Relaxed structures: Sb2Te2Se on MoTeS

In the stack, the two sheets are strained by up to about 3% to share a cell.

The stack (Mo19S19Sb24Se12Te43), relaxed in r2SCAN+rVV10:
117
Lattice="14.5606 0 0 7.2803 12.6099 0 0 0 27.8829" pbc="T T F"
Te 3.829 0.438 6.991
Te 9.585 1.103 6.989
Te 15.323 1.768 7
Te 6.514 2.432 6.976
Te 12.264 3.097 6.999
Te 3.442 3.76 6.988
Te 9.199 4.428 6.985
Te 14.941 5.089 7.002
Te 6.129 5.756 6.983
Te 11.88 6.418 7.001
Te 17.623 7.08 6.998
Te 8.815 7.748 6.997
Te 14.561 8.405 7.004
Te 5.748 9.073 7
Te 11.496 9.733 7.002
Te 17.245 10.395 7.001
Te 8.429 11.062 7.002
Te 14.18 11.72 6.992
Te 19.927 12.387 7.002
Mo 0 -0.001 8.901
Mo 5.751 0.664 8.876
Mo 11.496 1.329 8.894
Mo 2.683 1.988 8.887
Mo 8.43 2.657 8.871
Mo 14.178 3.318 8.899
Mo 5.364 3.98 8.869
Mo 11.11 4.648 8.89
Mo 16.86 5.306 8.892
Mo 8.043 5.974 8.88
Mo 13.794 6.636 8.902
Mo 4.98 7.298 8.889
Mo 10.727 7.965 8.899
Mo 16.478 8.627 8.9
Mo 7.662 9.292 8.898
Mo 13.413 9.957 8.897
Mo 19.159 10.62 8.9
Mo 10.347 11.282 8.896
Mo 16.096 11.948 8.889
S 6.516 2.436 10.333
S 9.186 4.426 10.347
S 6.127 5.741 10.345
S 3.843 0.444 10.356
S 9.575 1.117 10.354
S 15.333 1.769 10.372
S 12.256 3.101 10.368
S 3.458 3.754 10.351
S 14.946 5.085 10.377
S 11.872 6.415 10.374
S 17.629 7.071 10.369
S 8.806 7.738 10.368
S 14.562 8.408 10.375
S 5.744 9.064 10.37
S 11.498 9.737 10.376
S 17.242 10.401 10.374
S 8.432 11.061 10.377
S 14.181 11.736 10.358
S 19.923 12.392 10.376
Te 2.724 0.167 13.833
Te 10.023 0.157 13.835
Te 13.658 2.268 13.828
Te 2.727 4.382 13.838
Te 10.031 4.371 13.84
Te 6.382 6.489 13.841
Te 13.659 6.476 13.828
Te 10.021 8.58 13.829
Te 17.297 8.58 13.829
Te 6.379 10.681 13.824
Te 13.652 10.668 13.834
Te 6.373 2.267 13.85
Sb 0.311 0.168 15.559
Sb 7.59 0.165 15.572
Sb 3.948 2.27 15.572
Sb 11.238 2.273 15.566
Sb 7.593 4.375 15.576
Sb 14.873 4.377 15.564
Sb 3.944 6.481 15.568
Sb 11.236 6.474 15.565
Sb 7.589 8.577 15.563
Sb 14.868 8.576 15.563
Sb 11.23 10.67 15.564
Sb 18.509 10.68 15.561
Se 5.161 0.176 17.358
Se 12.438 0.171 17.366
Se 1.524 2.272 17.363
Se 8.802 2.271 17.359
Se 5.166 4.372 17.359
Se 12.441 4.373 17.36
Se 8.8 6.475 17.358
Se 16.082 6.475 17.357
Se 5.167 8.573 17.365
Se 12.445 8.578 17.359
Se 8.806 10.681 17.366
Se 16.085 10.678 17.361
Sb 2.735 0.169 19.144
Sb 10.021 0.17 19.145
Sb 6.377 2.271 19.148
Sb 13.657 2.269 19.144
Sb 2.736 4.372 19.147
Sb 10.017 4.374 19.147
Sb 6.377 6.477 19.146
Sb 13.657 6.475 19.148
Sb 10.015 8.579 19.146
Sb 17.3 8.577 19.146
Sb 6.378 10.68 19.142
Sb 13.659 10.679 19.147
Te 0.309 0.17 20.873
Te 7.589 0.169 20.873
Te 3.95 2.273 20.874
Te 11.23 2.272 20.873
Te 7.591 4.373 20.874
Te 14.871 4.374 20.873
Te 3.95 6.475 20.873
Te 11.231 6.474 20.873
Te 7.591 8.577 20.873
Te 14.87 8.577 20.872
Te 11.231 10.678 20.873
Te 18.51 10.678 20.873
